Relaxed structures from a DFT study of BH3 adsorbed on Si(100)-(2×1), with one H on each dimer atom

They can include metastable forms and reference structures, such as a clean host or a free molecule. Learned potentials proposed many of the starting structures, and made any amorphous part.

A slab (BH27Si56), relaxed in r2SCAN+rVV10 with the first 32 atoms held:
84
Lattice="10.8715 0 0 0 10.8715 0 0 0 27" pbc="T T F"
H 0.806 0.806 5.006
H 6.239 0.804 5
H 1.912 1.912 5.006
H 7.35 1.914 5
H 3.524 3.524 5.006
H 8.957 3.522 5
H 4.63 4.63 5.006
H 10.068 4.632 5
H 0.804 6.239 5
H 6.242 6.242 5.006
H 7.348 7.348 5.006
H 1.914 7.35 5
H 3.522 8.957 5
H 8.959 8.959 5.006
H 4.632 10.068 5
H 10.066 10.066 5.006
Si 0 0 5.928
Si 5.436 0 5.928
Si 2.718 2.718 5.928
Si 8.154 2.718 5.928
Si 0 5.436 5.928
Si 5.436 5.436 5.928
Si 2.718 8.154 5.928
Si 8.154 8.154 5.928
Si 4.077 1.359 7.287
Si 9.513 1.359 7.287
Si 1.359 4.077 7.287
Si 6.795 4.077 7.287
Si 4.077 6.795 7.287
Si 9.513 6.795 7.287
Si 1.359 9.513 7.287
Si 6.795 9.513 7.287
Si 8.13 0.024 8.645
Si 5.459 2.695 8.641
Si 10.848 2.742 8.644
Si 8.177 5.413 8.644
Si 2.694 5.46 8.645
Si 0.023 8.131 8.641
Si 5.413 8.177 8.645
Si 2.743 10.847 8.644
Si 1.36 1.358 9.915
Si 4.081 4.079 9.915
Si 6.796 6.795 9.92
Si 9.51 9.509 9.915
Si 6.79 1.36 10.084
Si 9.512 4.077 10.085
Si 1.359 6.8 10.084
Si 4.078 9.512 10.087
Si 2.728 2.712 11.227
Si 5.439 5.435 11.237
Si 8.155 8.151 11.237
Si 0.007 10.862 11.226
Si 5.435 0 11.49
Si 8.146 2.723 11.483
Si 10.867 5.445 11.484
Si 2.718 8.155 11.49
Si 9.57 1.261 12.7
Si 3.998 1.435 12.733
Si 1.457 4.021 12.701
Si 6.719 4.157 12.736
Si 4.156 6.718 12.726
Si 9.434 6.871 12.736
Si 6.872 9.435 12.726
Si 1.283 9.592 12.732
Si 2.184 0.535 13.937
Si 0.459 2.26 13.88
Si 5.942 7.648 13.947
Si 4.931 3.223 13.951
Si 3.233 4.931 13.953
Si 7.644 5.946 13.958
Si 10.367 8.66 13.952
Si 8.66 10.358 13.953
H 9.959 3.622 14.607
H 2.537 0.181 15.345
H 5.306 2.845 15.345
H 2.84 5.31 15.34
H 5.558 8.031 15.337
H 10.746 8.284 15.345
H 8.28 10.751 15.34
H 8.015 5.576 15.354
H 0.427 2.287 15.521
B 10.388 3.211 15.674
H 0.161 4.052 16.233
H 9.554 2.577 16.255

A slab (BH27Si56), relaxed in r2SCAN+rVV10 with the first 32 atoms held:
84
Lattice="10.8715 0 0 0 10.8715 0 0 0 27" pbc="T T F"
H 0.806 0.806 5.006
H 6.239 0.804 5
H 1.912 1.912 5.006
H 7.35 1.914 5
H 3.524 3.524 5.006
H 8.957 3.522 5
H 4.63 4.63 5.006
H 10.068 4.632 5
H 0.804 6.239 5
H 6.242 6.242 5.006
H 7.348 7.348 5.006
H 1.914 7.35 5
H 3.522 8.957 5
H 8.959 8.959 5.006
H 4.632 10.068 5
H 10.066 10.066 5.006
Si 0 0 5.928
Si 5.436 0 5.928
Si 2.718 2.718 5.928
Si 8.154 2.718 5.928
Si 0 5.436 5.928
Si 5.436 5.436 5.928
Si 2.718 8.154 5.928
Si 8.154 8.154 5.928
Si 4.077 1.359 7.287
Si 9.513 1.359 7.287
Si 1.359 4.077 7.287
Si 6.795 4.077 7.287
Si 4.077 6.795 7.287
Si 9.513 6.795 7.287
Si 1.359 9.513 7.287
Si 6.795 9.513 7.287
Si 8.131 0.024 8.644
Si 5.461 2.695 8.642
Si 10.848 2.742 8.645
Si 8.176 5.412 8.645
Si 2.694 5.46 8.643
Si 0.023 8.132 8.643
Si 5.413 8.176 8.644
Si 2.741 10.849 8.643
Si 1.359 1.36 9.918
Si 4.078 4.077 9.914
Si 6.794 6.794 9.92
Si 9.514 9.514 9.918
Si 6.796 1.36 10.085
Si 9.512 4.078 10.087
Si 1.356 6.794 10.083
Si 4.076 9.512 10.082
Si 0 0.002 11.235
Si 2.725 2.717 11.23
Si 5.431 5.434 11.236
Si 8.158 8.152 11.232
Si 8.154 2.719 11.489
Si 0.001 5.435 11.488
Si 2.709 8.159 11.482
Si 5.439 10.867 11.48
Si 9.594 1.287 12.729
Si 3.998 1.421 12.72
Si 1.453 4.008 12.72
Si 6.714 4.155 12.731
Si 4.158 6.74 12.721
Si 9.435 6.87 12.729
Si 6.878 9.438 12.72
Si 1.277 9.589 12.731
Si 2.21 0.505 13.948
Si 0.518 2.219 13.94
Si 4.934 3.194 13.945
Si 3.273 4.933 13.945
Si 5.947 7.66 13.948
Si 8.663 10.368 13.945
Si 7.641 5.947 13.95
Si 10.361 8.66 13.951
H 2.592 0.131 15.341
H 0.144 2.603 15.334
H 5.296 2.84 15.348
H 2.293 5.065 15.269
H 8.017 5.569 15.344
H 5.569 8.048 15.337
H 10.738 8.284 15.345
H 8.277 10.744 15.337
H 4.272 5.641 15.625
H 2.71 6.873 15.944
B 3.116 5.748 16.001
H 2.964 5.083 16.987

A slab (BH27Si56), relaxed in r2SCAN+rVV10 with the first 32 atoms held:
84
Lattice="10.8715 0 0 0 10.8715 0 0 0 27" pbc="T T F"
H 0.806 0.806 5.006
H 6.239 0.804 5
H 1.912 1.912 5.006
H 7.35 1.914 5
H 3.524 3.524 5.006
H 8.957 3.522 5
H 4.63 4.63 5.006
H 10.068 4.632 5
H 0.804 6.239 5
H 6.242 6.242 5.006
H 7.348 7.348 5.006
H 1.914 7.35 5
H 3.522 8.957 5
H 8.959 8.959 5.006
H 4.632 10.068 5
H 10.066 10.066 5.006
Si 0 0 5.928
Si 5.436 0 5.928
Si 2.718 2.718 5.928
Si 8.154 2.718 5.928
Si 0 5.436 5.928
Si 5.436 5.436 5.928
Si 2.718 8.154 5.928
Si 8.154 8.154 5.928
Si 4.077 1.359 7.287
Si 9.513 1.359 7.287
Si 1.359 4.077 7.287
Si 6.795 4.077 7.287
Si 4.077 6.795 7.287
Si 9.513 6.795 7.287
Si 1.359 9.513 7.287
Si 6.795 9.513 7.287
Si 8.132 0.023 8.643
Si 5.46 2.694 8.643
Si 10.849 2.741 8.643
Si 8.176 5.413 8.644
Si 2.695 5.461 8.643
Si 0.024 8.131 8.644
Si 5.413 8.176 8.645
Si 2.742 10.848 8.645
Si 1.36 1.359 9.918
Si 4.077 4.078 9.914
Si 6.794 6.794 9.92
Si 9.513 9.514 9.918
Si 6.794 1.356 10.083
Si 9.512 4.077 10.082
Si 1.361 6.796 10.085
Si 4.078 9.512 10.087
Si 0.002 0 11.235
Si 2.717 2.725 11.23
Si 5.434 5.431 11.236
Si 8.152 8.158 11.232
Si 5.435 0.001 11.488
Si 8.159 2.709 11.482
Si 10.867 5.439 11.48
Si 2.719 8.154 11.49
Si 9.589 1.277 12.73
Si 4.009 1.453 12.721
Si 1.421 3.998 12.72
Si 6.741 4.158 12.722
Si 4.155 6.714 12.732
Si 9.438 6.879 12.72
Si 6.87 9.435 12.729
Si 1.288 9.595 12.729
Si 2.219 0.518 13.94
Si 0.505 2.21 13.948
Si 4.934 3.273 13.944
Si 3.194 4.934 13.946
Si 7.66 5.948 13.948
Si 10.368 8.664 13.946
Si 5.947 7.642 13.95
Si 8.659 10.362 13.951
H 2.602 0.144 15.334
H 5.062 2.298 15.269
H 0.131 2.593 15.341
H 2.84 5.296 15.349
H 8.047 5.568 15.337
H 5.569 8.018 15.344
H 10.744 8.278 15.338
H 8.283 10.739 15.345
H 5.641 4.274 15.63
H 6.87 2.709 15.955
B 5.745 3.118 16.005
H 5.075 2.965 16.986

A slab (BH27Si56), relaxed in r2SCAN+rVV10 with the first 32 atoms held:
84
Lattice="10.8715 0 0 0 10.8715 0 0 0 27" pbc="T T F"
H 0.806 0.806 5.006
H 6.239 0.804 5
H 1.912 1.912 5.006
H 7.35 1.914 5
H 3.524 3.524 5.006
H 8.957 3.522 5
H 4.63 4.63 5.006
H 10.068 4.632 5
H 0.804 6.239 5
H 6.242 6.242 5.006
H 7.348 7.348 5.006
H 1.914 7.35 5
H 3.522 8.957 5
H 8.959 8.959 5.006
H 4.632 10.068 5
H 10.066 10.066 5.006
Si 0 0 5.928
Si 5.436 0 5.928
Si 2.718 2.718 5.928
Si 8.154 2.718 5.928
Si 0 5.436 5.928
Si 5.436 5.436 5.928
Si 2.718 8.154 5.928
Si 8.154 8.154 5.928
Si 4.077 1.359 7.287
Si 9.513 1.359 7.287
Si 1.359 4.077 7.287
Si 6.795 4.077 7.287
Si 4.077 6.795 7.287
Si 9.513 6.795 7.287
Si 1.359 9.513 7.287
Si 6.795 9.513 7.287
Si 8.134 0.02 8.639
Si 5.46 2.694 8.643
Si 10.862 2.736 8.646
Si 8.162 5.418 8.645
Si 2.693 5.461 8.645
Si 0.025 8.13 8.641
Si 5.418 8.163 8.646
Si 2.736 10.864 8.645
Si 4.078 4.076 9.916
Si 9.515 9.511 9.915
Si 1.381 1.381 9.953
Si 6.773 6.773 9.953
Si 6.8 1.355 10.074
Si 9.514 4.08 10.055
Si 1.356 6.798 10.084
Si 4.074 9.511 10.054
Si 0.005 0.002 11.231
Si 8.153 8.149 11.23
Si 2.745 2.759 11.287
Si 5.395 5.409 11.287
Si 8.179 2.711 11.454
Si 10.855 5.429 11.464
Si 2.725 8.171 11.464
Si 5.444 10.846 11.453
Si 9.597 1.283 12.721
Si 4.029 1.396 12.715
Si 1.419 4.049 12.744
Si 6.758 4.126 12.716
Si 4.106 6.737 12.743
Si 9.436 6.868 12.718
Si 6.872 9.429 12.721
Si 1.286 9.59 12.718
Si 2.211 0.51 13.939
Si 0.511 2.224 13.937
Si 7.644 5.944 13.94
Si 5.932 7.644 13.937
Si 10.367 8.659 13.938
Si 8.663 10.363 13.935
Si 5.326 2.827 14.079
Si 2.842 5.314 14.128
H 3.78 2.926 15.045
H 5.232 4.376 15.049
H 1.967 6.188 14.97
H 6.099 2.054 15.089
H 2.587 0.139 15.337
H 0.134 2.573 15.339
B 4.033 4.125 15.254
H 8.017 5.569 15.337
H 5.582 8.022 15.339
H 10.739 8.287 15.334
H 8.287 10.74 15.33
H 3.972 4.177 16.45

A slab (BH27Si56), relaxed in r2SCAN+rVV10 with the first 32 atoms held:
84
Lattice="10.8715 0 0 0 10.8715 0 0 0 27" pbc="T T F"
H 0.806 0.806 5.006
H 6.239 0.804 5
H 1.912 1.912 5.006
H 7.35 1.914 5
H 3.524 3.524 5.006
H 8.957 3.522 5
H 4.63 4.63 5.006
H 10.068 4.632 5
H 0.804 6.239 5
H 6.242 6.242 5.006
H 7.348 7.348 5.006
H 1.914 7.35 5
H 3.522 8.957 5
H 8.959 8.959 5.006
H 4.632 10.068 5
H 10.066 10.066 5.006
Si 0 0 5.928
Si 5.436 0 5.928
Si 2.718 2.718 5.928
Si 8.154 2.718 5.928
Si 0 5.436 5.928
Si 5.436 5.436 5.928
Si 2.718 8.154 5.928
Si 8.154 8.154 5.928
Si 4.077 1.359 7.287
Si 9.513 1.359 7.287
Si 1.359 4.077 7.287
Si 6.795 4.077 7.287
Si 4.077 6.795 7.287
Si 9.513 6.795 7.287
Si 1.359 9.513 7.287
Si 6.795 9.513 7.287
Si 8.13 0.024 8.641
Si 5.461 2.693 8.645
Si 10.865 2.735 8.645
Si 8.163 5.418 8.644
Si 2.694 5.46 8.643
Si 0.02 8.134 8.639
Si 5.418 8.163 8.646
Si 2.736 10.862 8.647
Si 4.076 4.077 9.916
Si 9.512 9.514 9.915
Si 1.383 1.382 9.955
Si 6.774 6.774 9.953
Si 6.798 1.355 10.084
Si 9.511 4.074 10.051
Si 1.355 6.799 10.074
Si 4.08 9.513 10.058
Si 0.004 0.003 11.231
Si 8.149 8.153 11.231
Si 2.759 2.748 11.29
Si 5.412 5.393 11.286
Si 10.843 5.443 11.449
Si 8.174 2.723 11.46
Si 2.712 8.175 11.457
Si 5.428 10.856 11.466
Si 9.59 1.284 12.717
Si 4.051 1.423 12.747
Si 1.39 4.032 12.714
Si 6.742 4.105 12.74
Si 4.13 6.751 12.718
Si 9.43 6.873 12.719
Si 6.867 9.435 12.719
Si 1.285 9.597 12.722
Si 2.224 0.514 13.939
Si 0.508 2.211 13.938
Si 7.648 5.929 13.937
Si 5.947 7.641 13.942
Si 10.365 8.662 13.935
Si 8.659 10.365 13.938
Si 5.323 2.844 14.129
Si 2.825 5.324 14.079
H 6.197 1.966 14.968
H 2.94 3.801 14.994
H 4.409 5.234 15.087
H 2.058 6.099 15.091
H 2.571 0.136 15.341
H 0.138 2.587 15.336
B 4.138 4.04 15.255
H 8.026 5.577 15.338
H 5.57 8.014 15.339
H 10.74 8.284 15.33
H 8.289 10.737 15.335
H 4.128 3.923 16.448
